Relaxed structures from a DFT study of Cu at the coincidence interface of Ru(0001) with Si-terminated 3C-SiC(111)

They can include metastable forms and reference structures, such as a clean host or a free molecule. Learned potentials proposed many of the starting structures, and made any amorphous part.

A periodic cell (CuRu95), relaxed in r2SCAN:
96
Lattice="10.8164 0 0 -5.4082 9.3673 0 0 0 12.787" pbc="T T T"
Cu -0.002 1.561 1.064
Ru 2.707 1.562 1.065
Ru 5.406 1.561 1.064
Ru 8.105 1.562 1.064
Ru -1.357 3.906 1.064
Ru 1.354 3.907 1.065
Ru 4.055 3.902 1.064
Ru 6.758 3.903 1.064
Ru -2.706 6.244 1.064
Ru -0.002 6.246 1.064
Ru 2.702 6.244 1.064
Ru 5.407 6.245 1.064
Ru -4.057 8.582 1.064
Ru -1.352 8.585 1.064
Ru 1.349 8.585 1.064
Ru 4.052 8.581 1.064
Ru 1.341 0.785 3.211
Ru 4.058 0.78 3.195
Ru 6.755 0.781 3.196
Ru 9.47 0.786 3.21
Ru -0.002 3.112 3.209
Ru 2.701 3.122 3.189
Ru 5.406 3.123 3.199
Ru 8.111 3.121 3.189
Ru -1.356 5.467 3.195
Ru 1.352 5.467 3.195
Ru 4.054 5.464 3.198
Ru 6.757 5.465 3.198
Ru -2.705 7.803 3.195
Ru -0.003 7.806 3.197
Ru 2.701 7.803 3.195
Ru 5.406 7.808 3.19
Ru -0.002 1.56 5.327
Ru 2.702 1.558 5.323
Ru 5.406 1.561 5.327
Ru 8.11 1.558 5.324
Ru -1.352 3.903 5.322
Ru 1.347 3.903 5.323
Ru 4.051 3.901 5.325
Ru 6.761 3.901 5.325
Ru -2.707 6.244 5.327
Ru -0.002 6.243 5.325
Ru 2.703 6.244 5.327
Ru 5.406 6.247 5.325
Ru -4.056 8.587 5.323
Ru -1.355 8.586 5.325
Ru 1.35 8.586 5.325
Ru 4.052 8.588 5.323
Ru 1.349 0.781 7.458
Ru 4.053 0.781 7.458
Ru 6.759 0.781 7.458
Ru 9.463 0.781 7.458
Ru -0.003 3.121 7.458
Ru 2.7 3.121 7.458
Ru 5.406 3.123 7.458
Ru 8.111 3.121 7.457
Ru -1.355 5.463 7.458
Ru 1.35 5.463 7.458
Ru 4.054 5.464 7.458
Ru 6.758 5.464 7.458
Ru -2.708 7.806 7.458
Ru -0.003 7.806 7.458
Ru 2.703 7.806 7.458
Ru 5.405 7.807 7.458
Ru -0.002 1.561 9.589
Ru 2.702 1.558 9.592
Ru 5.406 1.561 9.588
Ru 8.111 1.558 9.593
Ru -1.352 3.903 9.592
Ru 1.348 3.903 9.593
Ru 4.052 3.901 9.59
Ru 6.761 3.901 9.591
Ru -2.706 6.244 9.588
Ru -0.002 6.243 9.591
Ru 2.703 6.244 9.588
Ru 5.406 6.247 9.59
Ru -4.056 8.587 9.592
Ru -1.354 8.586 9.591
Ru 1.351 8.586 9.591
Ru 4.052 8.587 9.592
Ru 1.342 0.786 11.704
Ru 4.057 0.781 11.719
Ru 6.755 0.78 11.72
Ru 9.471 0.785 11.706
Ru -0.003 3.112 11.706
Ru 2.701 3.122 11.726
Ru 5.406 3.123 11.717
Ru 8.111 3.122 11.726
Ru -1.356 5.467 11.72
Ru 1.352 5.467 11.72
Ru 4.054 5.464 11.717
Ru 6.757 5.465 11.717
Ru -2.705 7.803 11.72
Ru -0.002 7.806 11.718
Ru 2.701 7.803 11.72
Ru 5.406 7.808 11.726

A periodic cell (CuRu96), relaxed in r2SCAN:
97
Lattice="10.8164 0 0 -5.4082 9.3673 0 0 0 12.787" pbc="T T T"
Ru -0.056 1.526 1.044
Ru 2.642 1.529 1.049
Ru 5.34 1.526 1.043
Ru 1.295 3.862 1.05
Ru 3.988 3.862 1.049
Ru 2.642 6.199 1.043
Ru 8.05 1.522 1.062
Ru -1.403 3.872 1.06
Ru 6.686 3.873 1.061
Ru -2.767 6.206 1.063
Ru -0.064 6.193 1.06
Ru 5.347 6.192 1.061
Ru 1.29 8.549 1.061
Ru 3.993 8.549 1.062
Ru -4.106 8.554 1.06
Ru -1.427 8.554 1.062
Ru 1.301 0.738 3.17
Ru 3.981 0.737 3.171
Ru 6.698 0.743 3.17
Ru 9.401 0.742 3.17
Ru -0.061 3.098 3.171
Ru 2.642 3.085 3.168
Ru 5.345 3.099 3.171
Ru 8.049 3.092 3.188
Ru -1.42 5.429 3.182
Ru 1.278 5.419 3.171
Ru 4.005 5.419 3.17
Ru 6.703 5.429 3.183
Ru -2.767 7.762 3.182
Ru -0.069 7.765 3.188
Ru 2.641 7.77 3.169
Ru 5.351 7.765 3.188
Ru -0.015 1.55 5.22
Ru 5.299 1.551 5.219
Ru 2.642 6.153 5.219
Ru 2.641 1.527 5.296
Ru 8.05 1.542 5.288
Ru -1.415 3.871 5.307
Ru 1.294 3.862 5.297
Ru 3.991 3.863 5.297
Ru 6.698 3.871 5.308
Ru -2.766 6.206 5.329
Ru -0.068 6.204 5.306
Ru 5.352 6.204 5.307
Ru -4.113 8.545 5.306
Ru -1.42 8.545 5.307
Ru 1.273 8.538 5.288
Ru 4.011 8.538 5.288
Ru 6.484 0.864 7.245
Ru 9.615 0.865 7.246
Ru 2.64 7.522 7.246
Ru 1.3 0.753 7.44
Ru 3.982 0.753 7.44
Ru -0.048 3.089 7.439
Ru 2.641 3.085 7.444
Ru 5.331 3.089 7.44
Ru 8.049 3.071 7.44
Ru -1.414 5.425 7.444
Ru 1.293 5.412 7.439
Ru 3.99 5.412 7.439
Ru 6.697 5.425 7.444
Ru -2.767 7.769 7.444
Ru -0.051 7.775 7.44
Ru 5.335 7.774 7.44
Cu 2.641 9.329 8.509
Ru -0.074 1.517 9.578
Ru 2.642 1.522 9.575
Ru 5.357 1.517 9.578
Ru -1.418 3.879 9.579
Ru 1.288 3.866 9.574
Ru 3.995 3.866 9.574
Ru 6.702 3.879 9.58
Ru -2.766 6.207 9.574
Ru -0.077 6.203 9.579
Ru 2.642 6.22 9.578
Ru 5.36 6.202 9.579
Ru -4.107 8.538 9.578
Ru -1.425 8.538 9.578
Ru 8.051 1.769 9.772
Ru 1.076 8.425 9.773
Ru 4.208 8.427 9.772
Ru 1.294 0.746 11.711
Ru 3.988 0.746 11.712
Ru 6.681 0.753 11.73
Ru 9.419 0.753 11.73
Ru -0.057 3.088 11.712
Ru 2.641 3.085 11.689
Ru 5.339 3.088 11.711
Ru -1.419 5.429 11.722
Ru 1.289 5.421 11.711
Ru 3.993 5.42 11.71
Ru 6.701 5.429 11.722
Ru 2.641 7.749 11.73
Ru -2.766 7.764 11.722
Ru 8.049 3.138 11.8
Ru -0.111 7.741 11.799
Ru 5.393 7.74 11.799

A periodic cell (C36CuRu83Si36), relaxed in r2SCAN with the first 30 atoms held:
156
Lattice="8.1126 4.6838 0 -8.1126 4.6838 0 0 0 25.0647" pbc="T T T"
Si 0.049 0.054 21.236
Si -2.673 1.611 21.236
Si 2.736 1.611 21.236
Si -5.365 3.158 21.236
Si 0.044 3.159 21.236
Si 5.453 3.158 21.236
Si -2.655 4.737 21.236
Si 2.754 4.737 21.236
Si 0.032 6.295 21.236
C 0.943 1.608 21.711
C -1.761 6.291 21.711
C 3.647 6.291 21.711
C -1.761 3.169 21.886
C 3.648 3.169 21.886
C -4.466 4.73 21.921
C 0.943 4.73 21.921
C 6.351 4.73 21.921
C 0.943 7.853 21.886
Ru -1.768 1.61 23.75
Ru 0.943 1.608 23.803
Ru -5.817 3.943 23.75
Ru -0.408 3.943 23.75
Ru 5 3.943 23.75
Ru -3.108 3.953 23.75
Ru 2.301 3.953 23.75
Ru -4.472 6.295 23.75
Ru -1.761 6.291 23.803
Ru 0.937 6.294 23.75
Ru 3.647 6.291 23.803
Ru -0.404 8.637 23.75
Ru -3.103 2.396 0.77
Ru -0.419 2.393 0.766
Ru 2.304 2.397 0.77
Ru -7.166 4.719 0.77
Ru -4.465 4.732 0.775
Ru -1.758 4.719 0.767
Ru 0.942 4.731 0.771
Ru 3.651 4.72 0.77
Ru 6.352 4.731 0.775
Ru -3.123 7.077 0.77
Ru -0.399 7.08 0.77
Ru 2.286 7.077 0.77
Ru -1.76 1.61 2.895
Ru 0.946 1.61 2.912
Ru -5.814 3.952 2.898
Ru -3.111 3.953 2.896
Ru -0.406 3.951 2.913
Ru 2.297 3.954 2.894
Ru 5.003 3.951 2.899
Ru -4.465 6.294 2.899
Ru -1.758 6.293 2.91
Ru 0.945 6.292 2.896
Ru 3.652 6.294 2.914
Ru -0.407 8.636 2.899
Ru -0.41 2.393 5.037
Ru -7.167 4.729 5.04
Ru -1.761 4.729 5.039
Ru 3.651 4.731 5.04
Ru -3.113 7.079 5.041
Ru 2.296 7.08 5.04
Ru -3.108 2.393 5.055
Ru 2.3 2.392 5.052
Ru -4.465 4.734 5.061
Ru 0.944 4.734 5.055
Ru 6.352 4.731 5.059
Ru -0.404 7.077 5.053
Ru -1.75 1.62 7.185
Ru 0.942 1.615 7.188
Ru 2.3 3.947 7.178
Ru -5.823 3.961 7.195
Ru -3.107 3.953 7.189
Ru -0.412 3.956 7.195
Ru 4.996 3.957 7.194
Ru -4.461 6.306 7.197
Ru -1.76 6.293 7.187
Ru 0.953 6.303 7.181
Ru 3.652 6.299 7.198
Ru -0.404 8.629 7.197
Ru -3.108 2.39 9.312
Ru -0.39 2.401 9.293
Ru 2.269 2.389 9.322
Ru -4.467 4.743 9.289
Ru -1.748 4.74 9.31
Ru 0.942 4.736 9.271
Ru 3.64 4.748 9.303
Ru 6.353 4.739 9.286
Ru -7.175 4.761 9.313
Ru -3.095 7.078 9.311
Ru -0.414 7.056 9.318
Ru 2.309 7.082 9.307
Ru 5.02 3.93 11.349
Ru -1.791 1.586 11.357
Ru -5.793 3.929 11.355
Cu -0.396 3.938 11.427
Ru -3.117 4 11.352
Ru 2.322 4.004 11.355
Ru -4.501 6.299 11.357
Ru 0.92 6.293 11.359
Ru -0.398 8.68 11.358
Ru -1.765 6.309 11.513
Ru 3.656 6.312 11.517
Ru 0.94 1.636 11.612
Si -2.604 1.584 13.653
Si -5.389 3.216 13.66
Si 0.038 3.173 13.664
Si 5.426 3.216 13.657
Si -2.696 4.681 13.653
Si 2.719 4.672 13.652
Si -5.29 6.275 13.663
Si 0.106 6.285 13.655
Si 0.009 9.342 13.664
C 0.957 1.581 14.202
C -1.757 6.285 14.199
C 3.65 6.282 14.2
C -1.748 3.159 14.329
C 0.938 4.707 14.346
C 3.651 3.163 14.36
C -4.458 4.719 14.376
C 6.353 4.72 14.373
C 0.949 7.84 14.366
Si 0.95 1.595 16.171
Si -1.754 3.162 16.209
Si 3.651 3.162 16.223
Si -4.459 4.723 16.23
Si 0.942 4.718 16.216
Si 6.353 4.722 16.229
Si -1.758 6.286 16.162
Si 3.651 6.283 16.162
Si 0.946 7.843 16.225
C -0.841 1.603 16.818
C -3.562 3.147 16.817
C 1.84 3.148 16.819
C -6.271 4.732 16.826
C -0.866 4.734 16.816
C 4.543 4.735 16.824
C -3.546 6.287 16.824
C 1.86 6.28 16.817
C -0.863 7.833 16.825
Si -0.847 1.605 18.715
Si -3.564 3.154 18.713
Si 1.841 3.155 18.715
Si -6.271 4.734 18.719
Si -0.864 4.734 18.713
Si 4.545 4.734 18.717
Si -3.551 6.288 18.717
Si 1.856 6.285 18.713
Si -0.863 7.839 18.717
C 0.032 0.028 19.332
C -2.641 1.601 19.332
C 2.766 1.602 19.332
C -5.371 3.18 19.329
C 0.036 3.183 19.331
C 5.444 3.183 19.333
C -2.672 4.711 19.331
C 2.736 4.71 19.332
C 0.062 6.285 19.331

A periodic cell (C36CuRu83Si36), relaxed in r2SCAN with the first 30 atoms held:
156
Lattice="8.1126 4.6838 0 -8.1126 4.6838 0 0 0 25.0647" pbc="T T T"
Si 0.049 0.054 21.236
Si -2.673 1.611 21.236
Si 2.736 1.611 21.236
Si -5.365 3.158 21.236
Si 0.044 3.159 21.236
Si 5.453 3.158 21.236
Si -2.655 4.737 21.236
Si 2.754 4.737 21.236
Si 0.032 6.295 21.236
C 0.943 1.608 21.711
C -1.761 6.291 21.711
C 3.647 6.291 21.711
C -1.761 3.169 21.886
C 3.648 3.169 21.886
C -4.466 4.73 21.921
C 0.943 4.73 21.921
C 6.351 4.73 21.921
C 0.943 7.853 21.886
Ru -1.768 1.61 23.75
Ru 0.943 1.608 23.803
Ru -5.817 3.943 23.75
Ru -0.408 3.943 23.75
Ru 5 3.943 23.75
Ru -3.108 3.953 23.75
Ru 2.301 3.953 23.75
Ru -4.472 6.295 23.75
Ru -1.761 6.291 23.803
Ru 0.937 6.294 23.75
Ru 3.647 6.291 23.803
Ru -0.404 8.637 23.75
Ru -3.105 2.396 0.766
Ru -0.418 2.392 0.764
Ru 2.303 2.396 0.763
Ru -7.167 4.721 0.764
Ru -4.465 4.732 0.773
Ru -1.758 4.72 0.767
Ru 0.944 4.731 0.774
Ru 3.65 4.72 0.767
Ru 6.352 4.732 0.774
Ru -3.123 7.076 0.766
Ru -0.401 7.08 0.766
Ru 2.285 7.076 0.766
Ru -1.761 1.608 2.888
Ru 0.944 1.609 2.918
Ru -0.408 3.949 2.891
Ru 5.001 3.95 2.891
Ru -5.816 3.95 2.889
Ru -3.113 3.953 2.89
Ru 2.295 3.952 2.888
Ru -4.467 6.292 2.891
Ru -1.76 6.292 2.906
Ru 0.942 6.291 2.89
Ru 3.648 6.292 2.906
Ru -0.408 8.637 2.89
Ru -3.114 2.391 5.031
Ru -0.415 2.394 5.028
Ru 2.301 2.393 5.029
Ru -7.171 4.724 5.029
Ru -1.765 4.731 5.031
Ru 3.648 4.73 5.031
Ru -3.112 7.077 5.03
Ru -0.407 7.071 5.03
Ru 2.293 7.073 5.031
Ru -4.465 4.732 5.054
Ru 0.942 4.732 5.055
Ru 6.351 4.731 5.054
Ru -1.76 1.613 7.168
Ru 0.943 1.61 7.161
Ru -3.116 3.945 7.184
Ru 2.297 3.949 7.168
Ru -5.818 3.952 7.168
Ru -0.417 3.959 7.174
Ru 4.998 3.959 7.186
Ru -4.454 6.3 7.174
Ru -1.761 6.294 7.188
Ru 0.951 6.295 7.185
Ru 3.647 6.294 7.188
Ru -0.409 8.623 7.174
Ru -0.387 2.389 9.244
Ru 2.281 2.373 9.244
Ru -7.176 4.753 9.244
Ru -3.12 2.388 9.296
Ru -4.474 4.742 9.293
Ru -1.775 4.741 9.298
Ru 0.942 4.72 9.292
Ru 3.649 4.74 9.297
Ru 6.366 4.738 9.292
Ru -3.098 7.084 9.298
Ru -0.41 7.057 9.297
Ru 2.301 7.071 9.297
Ru -1.795 1.621 11.355
Ru -5.809 3.918 11.356
Ru -0.383 3.894 11.366
Ru 5.03 3.926 11.36
Ru -3.105 3.99 11.36
Ru 2.322 3.975 11.354
Ru -4.529 6.301 11.365
Ru 0.906 6.281 11.36
Ru -0.372 8.686 11.364
Cu 0.943 1.609 11.453
Ru -1.761 6.293 11.488
Ru 3.646 6.293 11.463
Si -2.606 1.6 13.669
Si -5.395 3.217 13.669
Si 0.021 3.198 13.673
Si 5.425 3.218 13.673
Si -8.091 4.695 13.673
Si -2.698 4.68 13.674
Si 2.712 4.678 13.669
Si -5.331 6.287 13.673
Si 0.097 6.282 13.673
C -1.763 6.288 14.211
C 3.646 6.288 14.208
C 0.941 1.604 14.265
C -1.764 3.166 14.367
C 3.647 3.166 14.366
C -4.47 4.728 14.374
C 0.942 4.723 14.374
C 6.353 4.728 14.374
C 0.941 7.848 14.367
Si 0.942 1.605 16.185
Si -1.762 3.165 16.231
Si 3.645 3.167 16.231
Si -4.47 4.727 16.234
Si 0.944 4.725 16.234
Si 6.351 4.73 16.234
Si -1.762 6.289 16.174
Si 3.646 6.289 16.172
Si 0.943 7.851 16.231
C -0.85 1.607 16.84
C -3.572 3.154 16.831
C 1.84 3.156 16.84
C -6.276 4.736 16.84
C -0.869 4.739 16.829
C 4.54 4.74 16.83
C -3.551 6.29 16.829
C 1.858 6.29 16.83
C -0.867 7.838 16.829
Si -0.853 1.607 18.723
Si -3.57 3.158 18.721
Si 1.841 3.161 18.723
Si -6.273 4.735 18.723
Si -0.866 4.737 18.72
Si 4.542 4.738 18.721
Si -3.555 6.29 18.72
Si 1.855 6.29 18.721
Si -0.865 7.843 18.72
C 0.029 0.03 19.339
C -2.645 1.604 19.34
C 2.765 1.604 19.339
C -5.374 3.184 19.34
C 0.034 3.186 19.339
C 5.442 3.185 19.337
C -2.675 4.714 19.337
C 2.734 4.715 19.34
C 0.06 6.288 19.337

A periodic cell (C36CuRu83Si36), relaxed in r2SCAN with the first 30 atoms held:
156
Lattice="8.1126 4.6838 0 -8.1126 4.6838 0 0 0 25.0647" pbc="T T T"
Si 0.049 0.054 21.236
Si -2.673 1.611 21.236
Si 2.736 1.611 21.236
Si -5.365 3.158 21.236
Si 0.044 3.159 21.236
Si 5.453 3.158 21.236
Si -2.655 4.737 21.236
Si 2.754 4.737 21.236
Si 0.032 6.295 21.236
C 0.943 1.608 21.711
C -1.761 6.291 21.711
C 3.647 6.291 21.711
C -1.761 3.169 21.886
C 3.648 3.169 21.886
C -4.466 4.73 21.921
C 0.943 4.73 21.921
C 6.351 4.73 21.921
C 0.943 7.853 21.886
Ru -1.768 1.61 23.75
Ru 0.943 1.608 23.803
Ru -5.817 3.943 23.75
Ru -0.408 3.943 23.75
Ru 5 3.943 23.75
Ru -3.108 3.953 23.75
Ru 2.301 3.953 23.75
Ru -4.472 6.295 23.75
Ru -1.761 6.291 23.803
Ru 0.937 6.294 23.75
Ru 3.647 6.291 23.803
Ru -0.404 8.637 23.75
Ru -3.103 2.397 0.766
Ru -0.419 2.394 0.772
Ru 2.305 2.397 0.765
Ru -7.165 4.721 0.767
Ru -4.462 4.732 0.775
Ru -1.757 4.72 0.767
Ru 0.945 4.731 0.771
Ru 3.65 4.72 0.77
Ru 6.355 4.732 0.771
Ru -3.122 7.078 0.77
Ru -0.398 7.083 0.769
Ru 2.286 7.077 0.771
Ru -1.761 1.609 2.898
Ru 0.947 1.61 2.911
Ru -5.814 3.952 2.897
Ru -3.11 3.953 2.902
Ru -0.406 3.953 2.898
Ru 2.296 3.953 2.903
Ru 5.003 3.951 2.896
Ru -4.464 6.294 2.896
Ru -1.759 6.294 2.91
Ru 0.944 6.294 2.895
Ru 3.65 6.296 2.91
Ru -0.407 8.64 2.904
Ru -3.109 2.392 5.041
Ru 2.307 2.391 5.038
Ru -7.163 4.727 5.039
Ru -1.76 4.735 5.04
Ru 3.649 4.731 5.041
Ru -3.111 7.079 5.037
Ru -0.402 7.08 5.041
Ru 2.297 7.079 5.038
Ru -0.405 2.395 5.051
Ru -4.461 4.734 5.062
Ru 0.946 4.739 5.052
Ru 6.352 4.734 5.052
Ru -1.744 1.62 7.158
Ru 0.941 1.619 7.152
Ru -3.104 3.944 7.189
Ru -0.408 3.949 7.159
Ru 2.3 3.946 7.188
Ru -5.819 3.957 7.188
Ru 5 3.961 7.188
Ru -4.449 6.303 7.184
Ru -1.754 6.303 7.185
Ru 0.954 6.303 7.187
Ru 3.651 6.297 7.189
Ru -0.403 8.636 7.195
Ru -3.111 2.388 9.313
Cu -0.365 2.375 9.277
Ru 2.292 2.379 9.303
Ru -4.459 4.738 9.287
Ru -1.771 4.748 9.307
Ru 0.949 4.728 9.294
Ru 3.653 4.745 9.304
Ru 6.36 4.739 9.308
Ru -7.173 4.756 9.315
Ru -3.092 7.081 9.304
Ru -0.405 7.059 9.308
Ru 2.312 7.077 9.304
Ru -0.384 3.875 11.335
Ru -3.105 3.997 11.348
Ru 2.328 3.987 11.349
Ru -1.732 1.645 11.375
Ru -5.789 3.921 11.358
Ru 5.039 3.921 11.361
Ru -4.482 6.296 11.354
Ru 0.927 6.276 11.361
Ru -0.385 8.654 11.355
Ru -1.745 6.278 11.502
Ru 3.661 6.289 11.486
Ru 0.983 1.582 11.578
Si -2.616 1.587 13.652
Si -5.397 3.211 13.662
Si 0.013 3.224 13.665
Si 5.419 3.21 13.664
Si -2.703 4.677 13.657
Si 2.705 4.675 13.66
Si -5.319 6.285 13.663
Si 0.097 6.28 13.662
Si 0.003 9.358 13.664
C 0.932 1.607 14.21
C -1.766 6.284 14.206
C 3.642 6.283 14.204
C -1.769 3.159 14.348
C 3.641 3.163 14.36
C -4.474 4.725 14.366
C 0.939 4.726 14.374
C 6.344 4.724 14.368
C 0.939 7.847 14.361
Si 0.938 1.605 16.17
Si -1.765 3.162 16.218
Si 3.643 3.164 16.224
Si -4.471 4.727 16.226
Si 0.94 4.726 16.23
Si 6.347 4.726 16.228
Si -1.764 6.286 16.166
Si 3.644 6.286 16.166
Si 0.939 7.848 16.225
C -0.85 1.605 16.824
C -3.573 3.153 16.822
C 1.835 3.152 16.826
C -6.281 4.739 16.825
C -0.872 4.736 16.823
C 4.537 4.737 16.825
C -3.553 6.288 16.824
C 1.856 6.289 16.826
C -0.87 7.836 16.825
Si -0.852 1.606 18.717
Si -3.57 3.158 18.716
Si 1.838 3.157 18.718
Si -6.276 4.737 18.718
Si -0.868 4.736 18.716
Si 4.541 4.736 18.718
Si -3.556 6.29 18.717
Si 1.853 6.29 18.718
Si -0.867 7.841 18.717
C 0.028 0.03 19.334
C -2.646 1.604 19.333
C 2.763 1.603 19.334
C -5.375 3.185 19.333
C 0.033 3.184 19.334
C 5.441 3.184 19.334
C -2.676 4.713 19.334
C 2.733 4.713 19.335
C 0.058 6.287 19.333

A periodic cell (C36CuRu83Si36), relaxed in r2SCAN with the first 30 atoms held:
156
Lattice="8.1126 4.6838 0 -8.1126 4.6838 0 0 0 25.0647" pbc="T T T"
Si 0.049 0.054 21.236
Si -2.673 1.611 21.236
Si 2.736 1.611 21.236
Si -5.365 3.158 21.236
Si 0.044 3.159 21.236
Si 5.453 3.158 21.236
Si -2.655 4.737 21.236
Si 2.754 4.737 21.236
Si 0.032 6.295 21.236
C 0.943 1.608 21.711
C -1.761 6.291 21.711
C 3.647 6.291 21.711
C -1.761 3.169 21.886
C 3.648 3.169 21.886
C -4.466 4.73 21.921
C 0.943 4.73 21.921
C 6.351 4.73 21.921
C 0.943 7.853 21.886
Ru -1.768 1.61 23.75
Ru 0.943 1.608 23.803
Ru -5.817 3.943 23.75
Ru -0.408 3.943 23.75
Ru 5 3.943 23.75
Ru -3.108 3.953 23.75
Ru 2.301 3.953 23.75
Ru -4.472 6.295 23.75
Ru -1.761 6.291 23.803
Ru 0.937 6.294 23.75
Ru 3.647 6.291 23.803
Ru -0.404 8.637 23.75
Ru -3.105 2.396 0.765
Ru -0.418 2.392 0.77
Ru 2.304 2.395 0.765
Ru -7.166 4.721 0.766
Ru -4.465 4.731 0.779
Ru -1.759 4.72 0.766
Ru 0.944 4.731 0.775
Ru 3.65 4.72 0.771
Ru 6.352 4.731 0.776
Ru -3.122 7.075 0.766
Ru -0.4 7.079 0.77
Ru 2.286 7.077 0.766
Ru -1.762 1.608 2.895
Ru 0.945 1.607 2.919
Ru -5.818 3.948 2.898
Ru 5.001 3.949 2.896
Ru -3.111 3.951 2.896
Ru -0.408 3.95 2.897
Ru 2.295 3.952 2.896
Ru -4.465 6.294 2.897
Ru -1.763 6.291 2.919
Ru 0.943 6.291 2.897
Ru 3.648 6.294 2.919
Ru -0.409 8.636 2.894
Ru -3.107 2.387 5.036
Ru -0.41 2.391 5.045
Ru 2.298 2.394 5.038
Ru -7.175 4.726 5.037
Ru -1.758 4.725 5.039
Ru 3.646 4.728 5.045
Ru -3.114 7.08 5.037
Ru -0.406 7.073 5.044
Ru 2.289 7.073 5.038
Ru -4.465 4.731 5.062
Ru 0.943 4.731 5.056
Ru 6.351 4.731 5.053
Ru -3.116 3.945 7.149
Ru -1.751 1.612 7.182
Ru 0.946 1.608 7.193
Ru 2.296 3.942 7.189
Ru -5.819 3.957 7.151
Ru -0.413 3.955 7.191
Ru 4.994 3.959 7.183
Ru -4.457 6.293 7.15
Ru -1.763 6.29 7.193
Ru 0.951 6.297 7.189
Ru 3.646 6.295 7.193
Ru -0.411 8.625 7.182
Cu -4.463 4.733 9.212
Ru -3.117 2.376 9.309
Ru -0.402 2.394 9.312
Ru 2.293 2.37 9.314
Ru -7.18 4.742 9.31
Ru -1.777 4.743 9.316
Ru 0.945 4.733 9.292
Ru 3.641 4.734 9.311
Ru 6.354 4.732 9.29
Ru -3.098 7.078 9.31
Ru -0.409 7.066 9.311
Ru 2.313 7.082 9.316
Ru -5.727 3.951 11.348
Ru -3.155 4.026 11.347
Ru -4.512 6.22 11.347
Ru -1.808 1.599 11.359
Ru -0.384 3.936 11.363
Ru 5.034 3.918 11.359
Ru 2.298 3.978 11.363
Ru 0.917 6.281 11.364
Ru -0.396 8.68 11.36
Ru 0.93 1.619 11.494
Ru -1.746 6.3 11.497
Ru 3.648 6.277 11.494
Si -2.605 1.601 13.667
Si 2.81 1.622 13.654
Si -5.413 3.218 13.654
Si 0.02 3.221 13.665
Si 5.424 3.222 13.667
Si -8.106 4.682 13.667
Si -2.683 4.666 13.654
Si 2.709 4.686 13.664
Si 0.097 6.282 13.665
C 0.948 1.608 14.2
C -1.764 6.286 14.199
C 3.643 6.296 14.2
C -1.757 3.164 14.364
C 3.648 3.175 14.364
C -4.466 4.73 14.353
C 0.942 4.729 14.377
C 6.351 4.729 14.377
C 0.936 7.85 14.364
Si 0.944 1.607 16.166
Si -1.759 3.167 16.225
Si 3.646 3.172 16.225
Si -4.466 4.73 16.219
Si 0.942 4.73 16.233
Si 6.351 4.73 16.233
Si -1.763 6.29 16.166
Si 3.646 6.293 16.166
Si 0.94 7.85 16.225
C -0.844 1.608 16.827
C -3.57 3.157 16.822
C 1.838 3.155 16.827
C -6.276 4.74 16.822
C -0.869 4.741 16.827
C 4.54 4.744 16.827
C -3.552 6.292 16.822
C 1.858 6.293 16.827
C -0.868 7.838 16.827
Si -0.849 1.608 18.718
Si -3.569 3.16 18.716
Si 1.839 3.159 18.719
Si -6.273 4.738 18.716
Si -0.866 4.739 18.719
Si 4.542 4.74 18.718
Si -3.554 6.291 18.716
Si 1.855 6.292 18.718
Si -0.865 7.843 18.718
C 0.03 0.031 19.334
C -2.644 1.606 19.334
C 2.765 1.605 19.334
C -5.374 3.187 19.334
C 0.034 3.187 19.335
C 5.442 3.186 19.334
C -2.675 4.715 19.334
C 2.734 4.715 19.335
C 0.061 6.289 19.335
